Relaxed structures from a DFT study of a free-standing (111) film of 5 cation layers cut from monoclinic (P21/c) HfO2; with 3 HCl taken up on each face per 49 Å² cell

They can include metastable forms, forms that only their symmetry keeps from distorting, and reference structures, such as a clean host or a free molecule. Many lattices were held, and may come from another functional. Learned potentials proposed many of the starting structures, and made any amorphous part.

A film (6 Cl, 6 H, 20 Hf and 40 O atoms), relaxed in r2SCAN+rVV10:
72
Lattice="7.2621 0 0 -3.1046 6.6914 0 0 0 30.5" pbc="T T F"
Cl 4.768 1.175 7.015
H 2.844 4.305 7.002
H 3.941 3.175 7.257
Cl 0.157 3.515 7.273
O 3.568 4.031 7.583
Cl -1.39 6.23 7.819
H -0.441 1.833 8.154
O 1.651 5.409 8.902
O -0.406 1.363 9.021
O 3.361 2.071 9.382
Hf 4.947 0.658 9.477
Hf 1.604 1.187 9.635
Hf -0.151 4.589 9.558
Hf 3.155 4.194 9.751
O 5.203 4.119 10.12
O 1.249 3.208 10.186
O -0.101 6.482 10.467
O 3.207 6.06 10.659
O 5.288 1.602 11.331
O 1.082 1.026 11.579
O 3.2 3.578 11.777
O -0.189 4.34 11.91
Hf 5.204 3.403 12.223
Hf 1.36 2.968 12.419
Hf 6.442 0.23 12.472
Hf -0.496 6.432 12.6
O -2.37 5.508 12.944
O 1.497 6.346 13.075
O -0.497 2.165 13.345
O 2.479 1.54 13.556
O 1.708 3.887 14.183
O 4.64 3.247 14.291
O -0.446 5.703 14.586
O 3.413 6.608 14.735
Hf 1.545 5.662 15.12
Hf -2.327 5.181 15.154
Hf 2.818 2.489 15.347
Hf 6.207 2.007 15.381
O 4.34 1.062 15.767
O 0.936 1.968 15.915
O 3.113 4.422 16.21
O -1.216 3.784 16.317
O -1.989 6.13 16.945
O 0.988 5.505 17.156
O 6.255 1.326 17.427
O 2.861 2.162 17.557
Hf 0.987 1.238 17.901
Hf 4.416 0.749 18.03
Hf -0.869 4.701 18.082
Hf 2.55 4.267 18.278
O 0.68 3.331 18.591
O 4.554 4.09 18.723
O -0.591 6.643 18.922
O 2.468 6.069 19.168
O 4.544 1.608 19.844
O 0.593 1.189 20.033
O -0.758 4.461 20.315
O 2.551 3.552 20.381
Hf 4.599 3.475 20.75
Hf 0.643 3.081 20.943
Hf -1.112 6.482 20.866
Hf 5.911 0.32 21.024
O 4.393 5.599 21.118
O 0.899 6.301 21.479
O 6.103 2.26 21.598
H 0.934 5.833 22.347
Cl 1.887 1.441 22.681
O 4.19 3.64 22.918
Cl 0.334 4.152 23.229
H 3.816 4.496 23.244
H 4.916 3.368 23.498
Cl 2.988 6.494 23.485

A film (6 Cl, 6 H, 20 Hf and 40 O atoms), relaxed in r2SCAN+rVV10:
72
Lattice="7.2621 0 0 -3.1046 6.6914 0 0 0 31.2" pbc="T T F"
H 5.339 0.853 7.011
H 4.47 2.087 7.536
Cl 3.722 4.071 7.585
O 4.784 1.167 7.732
Cl -0.02 3.431 7.675
Cl -1.148 6.322 8.107
H -0.363 1.801 8.563
O 1.653 5.411 9.228
O -0.338 1.163 9.327
O 3.441 2.053 9.705
Hf 4.989 0.62 9.888
Hf -0.112 4.598 9.92
Hf 1.672 1.173 9.981
Hf 3.2 4.171 10.013
O 1.273 3.174 10.487
O 5.227 4.201 10.494
O -0.046 6.501 10.85
O 3.13 5.985 11.077
O 5.39 1.624 11.658
O 1.099 1.002 11.92
O 3.241 3.47 12.079
O -0.135 4.346 12.237
Hf 5.227 3.418 12.565
Hf 6.474 0.236 12.84
Hf 1.392 2.962 12.752
Hf -0.478 6.428 12.964
O -2.359 5.494 13.299
O 1.502 6.44 13.459
O -0.469 2.193 13.702
O 2.427 1.512 13.951
O 1.806 3.933 14.475
O 4.653 3.242 14.637
O -0.416 5.618 14.919
O 3.444 6.633 15.083
Hf -2.318 5.184 15.51
Hf 1.565 5.677 15.474
Hf 6.209 2.026 15.726
Hf 2.83 2.518 15.691
O 4.331 1.069 16.117
O 0.929 2.084 16.282
O 3.122 4.46 16.564
O -1.293 3.769 16.726
O -1.913 6.19 17.249
O 0.981 5.509 17.498
O 6.272 1.261 17.741
O 2.871 2.208 17.902
Hf 0.99 1.275 18.236
Hf 4.405 0.774 18.36
Hf -0.88 4.741 18.449
Hf 2.547 4.284 18.635
O 0.647 3.356 18.964
O 4.533 4.233 19.122
O 2.518 0.009 19.28
O 2.383 6.078 19.543
O 4.645 1.717 20.123
O 0.558 1.201 20.351
O 2.547 3.501 20.706
O -0.76 4.529 20.714
Hf 4.575 3.532 21.188
Hf -1.161 6.53 21.22
Hf 5.889 0.392 21.312
Hf 0.625 3.105 21.281
O 4.333 5.65 21.495
O 0.849 6.542 21.875
O 6.121 2.292 21.972
H 0.875 5.903 22.638
Cl 1.658 1.381 23.094
Cl 0.532 4.273 23.525
O 2.99 6.535 23.468
Cl 4.052 3.63 23.616
H 3.304 5.616 23.663
H 5.539 0.157 24.189

A film (6 Cl, 6 H, 20 Hf and 40 O atoms), relaxed in r2SCAN+rVV10:
72
Lattice="7.2621 0 0 -3.1046 6.6914 0 0 0 30.2" pbc="T T F"
Cl 4.844 1.15 7.018
H 2.938 4.305 7.004
H 4.024 3.164 7.263
Cl 0.219 3.449 7.309
O 3.653 4.02 7.591
Cl -1.272 6.205 7.814
H -0.365 1.716 8.145
O 1.715 5.375 8.897
O -0.324 1.25 9.014
O 3.434 2.049 9.369
Hf 5.007 0.625 9.484
Hf 1.681 1.161 9.637
Hf -0.083 4.571 9.569
Hf 3.215 4.159 9.757
O 5.258 4.137 10.131
O 1.303 3.171 10.193
O -0.023 6.474 10.483
O 3.194 5.997 10.719
O 5.403 1.611 11.304
O 1.136 0.991 11.58
O 3.27 3.476 11.768
O -0.116 4.337 11.901
Hf 5.268 3.394 12.23
Hf 1.41 2.946 12.424
Hf 6.495 0.233 12.485
Hf -0.452 6.409 12.613
O -2.334 5.483 12.951
O 1.524 6.442 13.115
O -0.446 2.186 13.359
O 2.428 1.489 13.634
O 1.85 3.939 14.123
O 4.681 3.229 14.295
O -0.381 5.55 14.555
O 3.475 6.633 14.716
Hf 1.591 5.681 15.131
Hf -2.295 5.181 15.157
Hf 2.851 2.533 15.349
Hf 6.235 2.007 15.39
O 4.333 1.068 15.781
O 0.933 2.151 15.96
O 3.138 4.495 16.209
O -1.362 3.718 16.442
O -1.771 6.244 16.833
O 0.999 5.5 17.161
O 6.329 1.054 17.326
O 2.89 2.27 17.556
Hf 1.008 1.286 17.893
Hf 4.405 0.828 18.01
Hf -0.887 4.795 18.086
Hf 2.516 4.339 18.274
O 0.619 3.341 18.605
O 4.458 4.498 18.768
O 2.538 0.1 18.971
O 2.137 6.075 19.372
O 4.984 1.97 19.507
O 0.549 1.205 20.016
O -0.759 4.602 20.238
O 2.55 3.457 20.301
Hf 0.587 3.152 20.831
Hf 4.553 3.603 20.781
Hf 5.947 0.498 20.938
Hf -1.094 6.543 20.95
O 4.358 5.694 21.198
O 3.851 0.765 21.516
O 6.108 2.42 21.612
H 3.776 1.219 22.375
Cl 1.326 1.463 22.809
Cl 0.134 4.843 22.845
O 2.657 6.404 22.981
H 3.283 5.665 23.145
Cl 3.871 3.529 23.186
H 1.778 6.022 23.196
